Relaxed structures from a DFT study of the aqueous equilibrium [RuF3(H2O)3] ⇌ [RuF3(OH)(H2O)2]⁻ + H⁺

They can include metastable forms and fragments. Learned potentials proposed many of the starting structures.

A dissolved species (3 F, 6 H, 3 O and 1 Ru atoms, doublet), relaxed in B3LYP-D4 in a continuum of water:
13
pbc="F F F"
Ru -0.054 -0.249 0.326
F -1.377 -1.55 -0.352
F 0.016 -1.157 2.052
F 1.268 1.091 0.927
O -0.137 0.708 -1.535
O -1.618 0.957 1.067
O 1.504 -1.461 -0.409
H 2.375 -1.196 -0.064
H -1.312 1.843 1.33
H 0.673 0.66 -2.072
H 1.408 -2.4 -0.171
H -2.336 1.111 0.429
H -0.41 1.642 -1.528

A dissolved species (3 F, 6 H, 3 O and 1 Ru atoms, doublet), relaxed in B3LYP-D4 in a continuum of water:
13
pbc="F F F"
Ru -0.4 0.306 -0.048
F -0.177 0.489 1.907
F -0.549 0.068 -2.004
F -1.941 1.504 -0.034
O -1.718 -1.315 0.23
O 1.248 -0.985 -0.08
O 0.847 1.983 -0.326
H -1.319 -2.072 0.694
H 1.175 2.34 0.519
H 1.136 -1.831 0.389
H 1.644 1.797 -0.853
H -2.038 -1.672 -0.617
H 2.094 -0.611 0.224

A dissolved species (3 F, 6 H, 3 O and 1 Ru atoms, doublet), relaxed in B3LYP-D4 in a continuum of water:
13
pbc="F F F"
Ru 0.164 0.288 0.404
F -1.323 1.59 0.405
F 1.61 -1.057 0.326
F 1.004 1.173 1.926
O -0.91 -0.926 1.753
O -0.75 -0.649 -1.232
O 1.277 1.541 -0.876
H -0.766 -1.878 1.615
H -0.233 -0.664 -2.057
H 0.786 1.842 -1.66
H 2.072 1.099 -1.223
H -1.873 -0.8 1.703
H -1.059 -1.56 -1.084

A dissolved species (3 F, 6 H, 3 O and 1 Ru atoms, doublet), relaxed in B3LYP-D4 in a continuum of water:
13
pbc="F F F"
Ru 0.459 -0.245 0.054
F 2.087 -1.32 0.129
F -0.462 -1.62 -1.027
F 1.297 1.184 1.132
O -1.279 0.92 -0.018
O 1.193 0.666 -1.7
O -0.199 -1.207 1.812
H -1.023 -1.709 1.688
H -1.536 1.243 -0.899
H 0.622 0.53 -2.476
H -2.076 0.523 0.374
H -0.377 -0.595 2.548
H 1.293 1.63 -1.618

A dissolved species (3 F, 6 H, 3 O and 1 Ru atoms, doublet), relaxed in B3LYP-D4 in a continuum of water:
13
pbc="F F F"
Ru -0.045 -0.395 -0.118
F -2.003 -0.139 -0.201
F -0.223 -2.256 -0.675
F 1.921 -0.564 -0.014
O -0.189 -1.003 1.897
O 0.127 1.609 0.468
O 0.117 0.188 -2.135
H -0.992 -0.678 2.34
H 0.588 2.197 -0.155
H 0.355 -0.557 -2.716
H 0.518 1.771 1.344
H -0.727 0.525 -2.484
H 0.552 -0.698 2.449

A dissolved species (3 F, 6 H, 3 O and 1 Ru atoms, doublet), relaxed in B3LYP-D4 in a continuum of water:
13
pbc="F F F"
Ru 0.256 0.086 0.444
F -0.848 -1.097 1.578
F 1.373 0.582 1.966
F 1.304 1.247 -0.763
O 1.583 -1.504 0.045
O -0.948 -0.464 -1.179
O -1.022 1.694 0.918
H -1.898 1.401 1.223
H -1.498 0.242 -1.563
H 2.237 -1.275 -0.639
H 1.146 -2.312 -0.277
H -0.489 -0.892 -1.923
H -1.194 2.292 0.17

A dissolved species with 12 outer waters (3 F, 30 H, 15 O and 1 Ru atoms, doublet), relaxed in B3LYP-D4 in a continuum of water:
49
pbc="F F F"
Ru -1.099 -0.354 0.654
F -1.277 -0.076 2.62
F -0.91 -0.638 -1.333
F -2.493 1.003 0.319
O -2.61 -1.828 0.786
O 0.335 -1.771 0.978
O 0.338 1.167 0.537
H -2.25 -2.639 1.221
H 0.618 1.415 1.454
H -0.004 -2.578 1.449
H 1.183 0.87 0.096
H -2.898 -2.101 -0.125
H 1.191 -1.462 1.393
O -1.199 1.458 -3.125
H -1.159 0.758 -2.442
H -0.948 2.29 -2.652
O 2.358 2.695 -2.128
H 2.072 2.141 -2.903
H 3.059 3.274 -2.463
O 2.597 -0.722 1.915
H 3.345 -1.284 2.168
H 2.857 -0.274 1.077
O 1.381 1.01 -4.04
H 1.551 0.15 -3.603
H 0.428 1.177 -3.834
O 1.032 1.258 3.18
H 1.688 0.565 2.954
H 0.188 0.767 3.253
O -0.297 3.745 -1.876
H 0.639 3.471 -1.787
H -0.699 3.706 -0.977
O -3.067 -2.19 -1.839
H -2.859 -3.062 -2.207
H -2.239 -1.669 -1.925
O 2.675 0.45 -0.568
H 2.387 -0.228 -1.224
H 2.766 1.286 -1.083
O 1.5 -1.258 -2.355
H 0.594 -1.164 -1.983
H 1.656 -2.209 -2.453
O -1.118 -3.647 2.181
H -1.268 -3.269 3.087
H -1.062 -4.609 2.27
O -1.765 3.574 0.481
H -2.029 2.623 0.456
H -1.234 3.659 1.287
O -1.589 -2.114 4.339
H -1.476 -1.319 3.767
H -0.889 -2.048 5.006

A dissolved species (3 F, 5 H, 3 O and 1 Ru atoms, charge -1, doublet), relaxed in B3LYP-D4 in a continuum of water:
12
pbc="F F F"
Ru -0.048 -0.247 -0.157
F 1.903 -0.432 -0.571
F -0.434 -1.659 -1.567
F -2.018 -0.113 0.184
O 0.334 1.073 1.262
O 0.059 -1.78 1.306
O -0.15 1.242 -1.66
H 0.73 1.395 -2.048
H 0.452 -1.462 2.138
H 0.435 1.963 0.89
H -0.83 -2.091 1.551
H -0.434 2.111 -1.327

A dissolved species (3 F, 5 H, 3 O and 1 Ru atoms, charge -1, doublet), relaxed in B3LYP-D4 in a continuum of water:
12
pbc="F F F"
Ru 0.006 0.165 -0.094
F 1.31 -0.587 -1.414
F -1.328 0.971 1.163
F -0.466 1.611 -1.439
O 0.501 -1.207 1.241
O -1.479 -1.096 -0.929
O 1.501 1.419 0.74
H 1.105 2.122 1.285
H -0.015 -2.016 1.107
H -1.082 -1.717 -1.565
H 2.084 0.93 1.347
H -2.136 -0.595 -1.442

A dissolved species (3 F, 5 H, 3 O and 1 Ru atoms, charge -1, doublet), relaxed in B3LYP-D4 in a continuum of water:
12
pbc="F F F"
Ru -0.382 -0.169 -0.065
F -1.99 -0.268 -1.306
F 0.043 -2.084 -0.461
F -0.665 1.793 0.211
O -1.504 -0.641 1.454
O 0.885 0.342 -1.741
O 1.327 -0.056 1.234
H -2.404 -0.796 1.122
H 0.408 0.71 -2.505
H 1.605 0.967 -1.553
H 1.428 0.84 1.6
H 1.247 -0.636 2.01

A dissolved species (3 F, 5 H, 3 O and 1 Ru atoms, charge -1, doublet), relaxed in B3LYP-D4 in a continuum of water:
12
pbc="F F F"
Ru -0.15 -0.237 -0.081
F -1.116 0.791 -1.503
F -1.487 -1.747 -0.333
F 0.75 -1.323 1.34
O -1.401 0.565 1.429
O 1.19 1.203 0.11
O 1.072 -1.09 -1.591
H -1.221 0.131 2.282
H -1.257 1.513 1.593
H 0.96 1.802 0.838
H 0.702 -0.924 -2.475
H 1.957 -0.684 -1.61

A dissolved species (3 F, 5 H, 3 O and 1 Ru atoms, charge -1, doublet), relaxed in B3LYP-D4 in a continuum of water:
12
pbc="F F F"
Ru -0.041 -0.208 -0.001
F -0.949 0.864 -1.426
F -1.435 -1.66 -0.276
F 0.8 -1.343 1.421
O -1.27 0.688 1.474
O 1.346 1.183 0.225
O 1.209 -1.113 -1.458
H -1.801 1.415 1.104
H -1.919 0.06 1.835
H 1.093 1.808 0.922
H 0.869 -0.975 -2.359
H 2.099 -0.72 -1.462

A dissolved species (3 F, 5 H, 3 O and 1 Ru atoms, charge -1, doublet), relaxed in B3LYP-D4 in a continuum of water:
12
pbc="F F F"
Ru 0.04 -0.291 -0.441
F -1.791 -0.725 0.24
F -0.494 -0.785 -2.343
F 1.826 0.337 -1.09
O -0.683 1.698 -0.867
O 0.572 0.29 1.554
O 0.69 -2.107 -0.146
H -1.303 1.733 -1.616
H -1.125 2.159 -0.135
H -0.113 0.033 2.195
H 1.39 -0.125 1.877
H 0.991 -2.216 0.771

A dissolved species (3 F, 5 H, 3 O and 1 Ru atoms, charge -1, doublet), relaxed in B3LYP-D4 in a continuum of water:
12
pbc="F F F"
Ru -0.34 -0.346 0.33
F 1.466 -0.808 1.057
F -2.052 0.125 -0.592
F -0.977 -2.263 0.581
O -1.043 0.127 2.086
O 0.393 -0.951 -1.609
O 0.326 1.68 0.094
H 1.295 1.757 0.096
H -0.854 1.061 2.271
H 0.508 -1.913 -1.692
H 1.239 -0.558 -1.882
H 0.038 2.09 -0.739

A dissolved species (3 F, 5 H, 3 O and 1 Ru atoms, charge -1, doublet), relaxed in B3LYP-D4 in a continuum of water:
12
pbc="F F F"
Ru 0.039 -0.586 -0.155
F -0.889 -2.144 -0.94
F 0.906 -0.174 -1.945
F 1.594 -1.74 0.458
O -1.615 0.628 -0.798
O -0.806 -0.848 1.601
O 1.105 1.07 0.625
H -0.205 -1.378 2.15
H -1.832 1.352 -0.187
H 1.064 1.881 0.089
H 2.051 0.877 0.747
H -1.413 1.062 -1.645

A dissolved species (3 F, 1 H, 1 O and 1 Ru atoms, charge -1, quartet), relaxed in B3LYP-D4 in a continuum of water:
6
pbc="F F F"
Ru 0.327 -0.095 0.223
F 2.16 -0.569 0.664
F 0.762 -0.127 -1.646
F -0.109 -0.062 2.092
O -1.481 0.382 -0.191
H -1.659 0.471 -1.142

A dissolved species (3 F, 3 H, 2 O and 1 Ru atoms, charge -1, quartet), relaxed in B3LYP-D4 in a continuum of water:
9
pbc="F F F"
Ru 0.625 0.437 -0.515
F 1.087 2.205 0.165
F -0.643 1.256 -1.823
F 1.922 -0.404 0.753
O 0.307 -1.274 -1.327
O -1.135 0.237 1.179
H -1.991 0.084 0.747
H 0.814 -1.983 -0.897
H -0.985 -0.557 1.718

A dissolved species (3 F, 5 H, 3 O and 1 Ru atoms, charge -1, quartet), relaxed in B3LYP-D4 in a continuum of water:
12
pbc="F F F"
Ru 0.241 0.155 -0.03
F 1.665 1.257 -0.797
F -0.703 0.11 -1.804
F 1.153 0.183 1.76
O 1.672 -1.882 -0.722
O -0.952 2.379 0.543
O -1.158 -0.93 0.735
H -1.845 -1.143 0.083
H 1.863 -2.394 0.081
H -1.316 2.288 1.437
H -1.733 2.445 -0.03
H 1.112 -2.469 -1.255

A dissolved species (3 F, 3 H, 2 O and 1 Ru atoms, charge -1, quartet), relaxed in B3LYP-D4 in a continuum of water:
9
pbc="F F F"
Ru -0.272 0.85 0.205
F -1.214 0.421 1.913
F 0.698 1.318 -1.479
F -1.97 1.321 -0.629
O -0.536 -1.447 -0.594
O 1.406 0.573 1.098
H 2.163 0.721 0.507
H -0.481 -2.069 0.15
H 0.206 -1.688 -1.172

A dissolved species (3 F, 5 H, 3 O and 1 Ru atoms, charge -1, quartet), relaxed in B3LYP-D4 in a continuum of water:
12
pbc="F F F"
Ru -0.216 0.146 0.013
F 0.769 1.144 1.451
F -1.17 -0.88 -1.429
F -1.762 1.327 0.222
O 0.624 1.852 -1.741
O 1.3 -1.026 -0.207
O -1.319 -1.329 1.829
H 1.589 1.905 -1.654
H 0.484 1.458 -2.616
H 2.024 -0.793 0.397
H -1.718 -2.089 1.375
H -0.605 -1.715 2.361

A dissolved species (3 F, 3 H, 2 O and 1 Ru atoms, charge -1, quartet), relaxed in B3LYP-D4 in a continuum of water:
9
pbc="F F F"
Ru 0.511 -0.148 0.742
F -0.537 -0.233 2.384
F 0.495 -2.143 0.611
F 0.586 1.845 0.877
O 1.707 -0.09 -0.761
O -1.557 -0.009 -0.559
H 1.958 0.82 -0.992
H -1.639 -0.788 -1.133
H -1.524 0.746 -1.169

A dissolved species (3 F, 3 H, 2 O and 1 Ru atoms, charge -1, quartet), relaxed in B3LYP-D4 in a continuum of water:
9
pbc="F F F"
Ru 0.316 0.25 -0.559
F 2.086 0.528 -1.391
F -0.367 1.84 -1.443
F 0.269 1.237 1.46
O 0.858 -1.46 0.116
O -1.612 -0.056 0.302
H 1.782 -1.674 -0.099
H -1.427 0.31 1.195
H -1.905 -0.976 0.418

A dissolved species (3 F, 5 H, 3 O and 1 Ru atoms, charge -1, quartet), relaxed in B3LYP-D4 in a continuum of water:
12
pbc="F F F"
Ru -0.475 0.087 0.238
F -0.571 -1.606 -0.696
F -0.17 1.747 1.183
F -1.664 -0.853 2.066
O 0.795 -0.866 1.731
O -1.806 0.913 -0.946
O 1.363 0.853 -1.444
H -1.384 1.202 -1.772
H 0.938 1.294 -2.197
H -0.034 -1.149 2.215
H 1.258 -1.671 1.447
H 1.749 0.047 -1.824

A dissolved species (3 F, 5 H, 3 O and 1 Ru atoms, charge -1, quartet), relaxed in B3LYP-D4 in a continuum of water:
12
pbc="F F F"
Ru -0.362 -0.452 0.285
F 1.475 -0.772 0.85
F -2.081 0.051 -0.475
F -0.955 -2.598 0.622
O -0.9 0.121 2.083
O 0.185 -1.155 -1.69
O 0.399 2.08 -0.264
H 0.298 2.527 0.592
H -0.694 1.062 2.205
H 0.282 -2.122 -1.726
H 0.995 -0.787 -2.08
H 1.359 2.046 -0.402

A dissolved species (3 F, 5 H, 3 O and 1 Ru atoms, charge -1, quartet), relaxed in B3LYP-D4 in a continuum of water:
12
pbc="F F F"
Ru 0.536 -0.321 -0.597
F 0.924 -2.277 -0.622
F 2.024 0.335 -2.002
F -0.789 -0.501 -2.106
O -0.087 1.712 -0.286
O -1.577 -0.894 0.936
O 1.615 -0.16 1.023
H -1.043 1.885 -0.331
H 0.229 2.129 0.534
H -2.361 -0.543 0.485
H -1.498 -0.351 1.737
H 2.028 -1.015 1.229

A dissolved species with 12 outer waters (3 F, 29 H, 15 O and 1 Ru atoms, charge -1, doublet), relaxed in B3LYP-D4 in a continuum of water:
48
pbc="F F F"
Ru -0.027 0.276 0.272
F 1.398 -0.57 -0.894
F -1.438 1.205 1.327
F -0.012 1.863 -1.031
O 0.01 -1.214 1.567
O -1.483 -0.722 -0.899
O 1.375 1.312 1.465
H 1.26 1.024 2.404
H -0.76 -1.803 1.462
H -1.087 -0.975 -1.775
H 2.338 1.161 1.25
H -2.303 -0.171 -1.097
O -1.337 4.066 -0.452
H -0.884 4.798 -0.897
H -0.779 3.268 -0.631
O -0.016 -1.137 -3.129
H 0.698 -0.986 -2.471
H -0.238 -0.232 -3.449
O -2.551 -2.481 0.912
H -2.83 -3.37 0.646
H -2.238 -2.037 0.092
O 3.977 0.931 0.944
H 3.981 -0.03 0.7
H 4.498 0.992 1.759
O 3.577 -1.637 0.133
H 2.782 -1.283 -0.336
H 3.186 -2.074 0.931
O 0.622 0.12 3.811
H 1.311 -0.359 4.296
H 0.309 -0.512 3.11
O -3.625 3.248 -1.7
H -2.797 3.601 -1.284
H -3.526 3.429 -2.647
O 4.994 -3.426 -1.402
H 4.498 -2.775 -0.847
H 5.917 -3.137 -1.353
O -0.754 1.522 -3.55
H -0.515 1.688 -2.605
H -1.723 1.556 -3.567
O -3.758 0.546 -1.219
H -3.979 0.442 -0.265
H -3.704 1.521 -1.379
O -3.809 0.013 1.532
H -3.565 -0.929 1.429
H -2.935 0.473 1.531
O 2.159 -2.684 2.22
H 1.353 -2.141 1.99
H 2.429 -2.369 3.096

A dissolved species with 12 outer waters (3 F, 29 H, 15 O and 1 Ru atoms, charge -1, doublet), relaxed in B3LYP-D4 in a continuum of water:
48
pbc="F F F"
Ru -0.631 0.556 0.174
F 1.193 0.436 -0.66
F -2.504 0.776 0.978
F -0.895 2.324 -0.815
O -0.378 -1.139 1.169
O -1.578 -0.519 -1.358
O 0.293 1.651 1.727
H -0.402 2.169 2.207
H -1.222 -1.629 1.186
H -0.991 -1.175 -1.838
H 0.664 1.011 2.4
H -1.964 0.102 -2.027
O -2.638 1.585 -2.712
H -3.438 1.555 -2.139
H -1.984 2.053 -2.145
O 3.185 -1.215 0
H 2.521 -0.508 -0.185
H 2.615 -2.019 0.012
O 0.026 -2.293 -2.522
H 0.439 -2.667 -1.71
H 0.701 -1.664 -2.877
O 1.058 -0.357 3.296
H 0.538 -0.845 2.606
H 2.004 -0.57 3.116
O 4.312 -1.247 -2.52
H 3.995 -1.299 -1.585
H 4.441 -2.168 -2.792
O 1.107 -3.001 -0.05
H 0.99 -3.848 0.404
H 0.548 -2.337 0.449
O -3.241 -1.813 1.373
H -3.127 -0.848 1.233
H -3.575 -2.143 0.525
O 1.766 -0.263 -3.207
H 2.682 -0.602 -3.092
H 1.539 0.1 -2.322
O 0.562 4.478 -0.247
H 0.009 3.687 -0.45
H -0.053 5.225 -0.292
O 3.716 -0.829 2.659
H 3.595 -0.996 1.69
H 4.078 -1.655 3.014
O -1.984 2.774 2.704
H -2.197 2.556 3.624
H -2.392 2.058 2.168
O -4.553 1.302 -0.709
H -3.835 1.142 -0.055
H -4.995 2.109 -0.404
